Relaxed structures: F-43m GaAs(100) on P4mm PbTiO3(100)

2 cells of GaAs(100) on 2 of PbTiO3(100), with [001] along [011]; the film is strained by +3.5% and −2.5% in the plane and −0.4% along its normal. The learned potential PET-MAD placed the film on the substrate, for up to three pairs of terminations. DFT then relaxed up to 6 Å on each side of the interface, with the rest of the substrate held and the rest of the film rigid, and the same atoms of each slab alone.

The strained slab of F-43m GaAs(100) alone (16 As and 16 Ga atoms), relaxed in r2SCAN+rVV10:
32
Lattice="3.8953 4.1329 0 -3.8953 4.1329 0 0 0 33.6" pbc="T T F"
Ga 2.006 4.518 6.704
As 2.007 2.22 6.798
As -1.888 2.683 6.796
Ga 0.059 2.451 8.346
Ga 0.06 6.585 8.346
As 0.066 0.385 9.735
As 0.054 4.518 9.735
Ga -1.887 4.519 11.191
Ga 2.008 4.519 11.182
As -1.887 2.453 12.545
As 2.008 2.453 12.545
Ga 0.061 2.452 13.994
Ga 0.06 6.585 13.994
As 0.06 0.386 15.358
As 0.06 4.519 15.358
Ga -1.887 4.519 16.807
Ga 2.008 4.519 16.807
As -1.887 2.453 18.171
As 2.008 2.453 18.171
Ga 0.061 2.452 19.62
Ga 0.06 6.585 19.62
As 0.06 0.386 20.985
As 0.06 4.519 20.985
Ga -1.887 4.519 22.434
Ga 2.008 4.519 22.434
As 2.009 2.448 23.785
As -1.889 2.457 23.785
Ga 0.059 2.452 25.263
Ga 0.06 6.587 25.265
As -0.264 0.389 26.722
As 0.385 4.519 26.726
Ga -1.887 4.517 26.856

The interface (16 As, 16 Ga, 30 O, 10 Pb and 10 Ti atoms), relaxed in r2SCAN+rVV10:
82
Lattice="3.8953 4.1329 0 -3.8953 4.1329 0 0 0 53.76" pbc="T T F"
O 0.003 2.51 6.732
O 0.003 6.643 6.732
O -1.947 4.601 6.842
O 1.948 4.601 6.842
Ti -1.95 2.236 6.921
Ti 1.945 2.236 6.921
Pb 0 0.076 8.585
Pb 0 4.209 8.585
O -1.948 2.512 8.73
O 1.948 2.512 8.73
Ti -1.954 2.227 10.716
Ti 1.941 2.227 10.716
O 0.001 2.549 10.693
O -1.949 4.594 10.696
O 1.946 4.594 10.696
O 0.001 6.682 10.693
Pb 0 0.016 12.629
O -1.948 2.542 12.629
O 1.948 2.542 12.629
Pb 0 4.149 12.629
Ti -1.948 2.231 14.577
Ti 1.948 2.231 14.577
O 0 2.542 14.577
O -1.948 4.576 14.577
O 1.948 4.576 14.577
O 0 6.676 14.577
Pb 0 0.016 16.525
O -1.948 2.542 16.525
O 1.948 2.542 16.525
Pb 0 4.149 16.525
Ti -1.948 2.231 18.472
Ti 1.948 2.231 18.472
O 0 2.542 18.472
O -1.948 4.576 18.472
O 1.948 4.576 18.472
O 0 6.676 18.472
O -1.936 2.54 20.42
O 1.928 2.564 20.404
Pb 0.04 4.135 20.404
Pb 3.885 4.138 20.393
O 0.005 6.735 22.311
Ti 1.976 2.179 22.393
Ti -1.926 2.291 22.362
O -0.018 2.498 22.413
O -1.919 4.512 22.434
O 1.867 4.629 22.371
O 2.012 2.627 24.167
Pb -0.005 8.254 24.241
Pb 0.299 4.195 24.282
O -2.161 2.397 24.413
Ga -1.92 2.404 26.315
As -1.892 4.682 26.998
As 2.007 4.289 27.055
Ga 0.085 0.333 28.542
Ga 0.032 4.469 28.538
As 0.052 2.402 29.903
As 0.054 6.534 29.905
Ga -1.894 2.402 31.355
Ga 2 2.407 31.352
As -1.894 4.471 32.712
As 2.001 4.471 32.712
Ga 0.054 0.338 34.161
Ga 0.054 4.471 34.161
As 0.053 2.404 35.526
As 0.053 6.537 35.526
Ga -1.894 2.404 36.975
Ga 2.001 2.404 36.975
As -1.894 4.471 38.339
As 2.001 4.471 38.339
Ga 0.054 0.338 39.788
Ga 0.054 4.471 39.788
As 0.053 2.404 41.152
As 0.053 6.537 41.152
Ga -1.894 2.404 42.601
Ga 2.001 2.404 42.601
As -1.896 4.476 43.952
As 2.002 4.466 43.952
Ga 0.053 0.339 45.433
Ga 0.053 4.47 45.431
As -0.271 2.407 46.89
As 0.379 6.537 46.893
Ga 2.001 2.402 47.024

The interface (16 As, 16 Ga, 30 O, 10 Pb and 10 Ti atoms), relaxed in r2SCAN+rVV10:
82
Lattice="3.8953 4.1329 0 -3.8953 4.1329 0 0 0 56" pbc="T T F"
O -1.95 2.581 7.091
O 1.945 2.581 7.091
Pb 0.01 3.959 7.103
Pb 0.01 8.092 7.103
Ti -1.944 2.214 8.939
Ti 1.952 2.214 8.939
O -0.002 2.579 8.971
O -1.954 4.572 8.952
O 1.941 4.572 8.952
O -0.002 6.712 8.971
O -1.951 2.558 10.943
O 1.944 2.558 10.943
Pb 0.008 4.118 10.967
Pb 0.008 8.251 10.967
Ti -1.948 2.231 12.877
Ti 1.948 2.231 12.877
O 0 2.542 12.877
O -1.948 4.576 12.877
O 1.948 4.576 12.877
O 0 6.676 12.877
Pb 0 0.016 14.824
O -1.948 2.542 14.824
O 1.948 2.542 14.824
Pb 0 4.149 14.824
Ti -1.948 2.231 16.772
Ti 1.948 2.231 16.772
O 0 2.542 16.772
O -1.948 4.576 16.772
O 1.948 4.576 16.772
O 0 6.676 16.772
Pb 0 0.016 18.72
O -1.948 2.542 18.72
O 1.948 2.542 18.72
Pb 0 4.149 18.72
Ti -1.957 2.244 20.622
O 1.95 4.6 20.649
Ti 1.944 2.227 20.66
O 0.001 2.55 20.673
O -1.943 4.584 20.702
O 0.003 6.685 20.664
O -1.938 2.446 22.62
O 1.971 2.595 22.616
Pb 0.035 4.201 22.693
Pb 3.782 4.233 22.681
Ti -2.024 2.454 24.429
Ti 1.88 2.157 24.498
O 0.029 2.452 24.524
O -1.923 4.47 24.461
O 0.019 6.611 24.536
O 1.969 4.655 24.639
As 1.975 3.969 26.397
Ga -3.397 4.254 27.537
Ga -0.44 4.259 27.535
As 0.041 2.19 28.881
As -0.002 6.325 28.885
Ga -1.927 2.133 30.316
Ga 1.966 2.247 30.356
As -1.927 4.25 31.675
As 1.968 4.267 31.735
Ga 0.02 0.129 33.15
Ga 0.02 4.262 33.15
As 0.02 2.195 34.515
As 0.02 6.328 34.515
Ga -1.928 2.195 35.964
Ga 1.968 2.195 35.964
As -1.928 4.262 37.328
As 1.967 4.262 37.328
Ga 0.02 0.129 38.777
Ga 0.02 4.262 38.777
As 0.02 2.195 40.141
As 0.02 6.328 40.141
Ga -1.928 2.195 41.59
Ga 1.968 2.195 41.59
As -1.928 4.262 42.955
As 1.967 4.262 42.955
Ga -0.004 0.134 44.408
Ga 0.044 4.267 44.405
As 0.016 2.202 45.796
As 0.018 6.331 45.792
Ga -1.932 2.74 47.146
Ga -1.928 5.789 47.139
As -1.961 4.269 48.907

The strained slab of F-43m GaAs(100) alone (16 As and 16 Ga atoms), relaxed in r2SCAN+rVV10:
32
Lattice="3.8953 4.1329 0 -3.8953 4.1329 0 0 0 38.4" pbc="T T F"
As 1.965 4.259 7.638
Ga 0.497 4.286 9.437
Ga 3.431 4.286 9.437
As 0.014 2.22 10.731
As 0.02 6.353 10.731
Ga -1.931 2.232 12.204
Ga 1.965 2.204 12.199
As -1.929 4.286 13.568
As 1.966 4.284 13.559
Ga 0.019 0.153 15.011
Ga 0.019 4.286 15.011
As 0.019 2.22 16.375
As 0.018 6.353 16.375
Ga -1.929 2.22 17.824
Ga 1.966 2.22 17.824
As -1.929 4.287 19.189
As 1.966 4.287 19.189
Ga 0.019 0.153 20.637
Ga 0.019 4.286 20.637
As 0.019 2.22 22.002
As 0.018 6.353 22.002
Ga -1.929 2.22 23.451
Ga 1.966 2.22 23.451
As -1.929 4.287 24.815
As 1.966 4.287 24.815
Ga -0.006 0.159 26.269
Ga 0.042 4.292 26.265
As 0.014 2.227 27.657
As 0.017 6.356 27.653
Ga -1.934 2.764 29.006
Ga -1.93 5.814 28.999
As -1.962 4.294 30.767
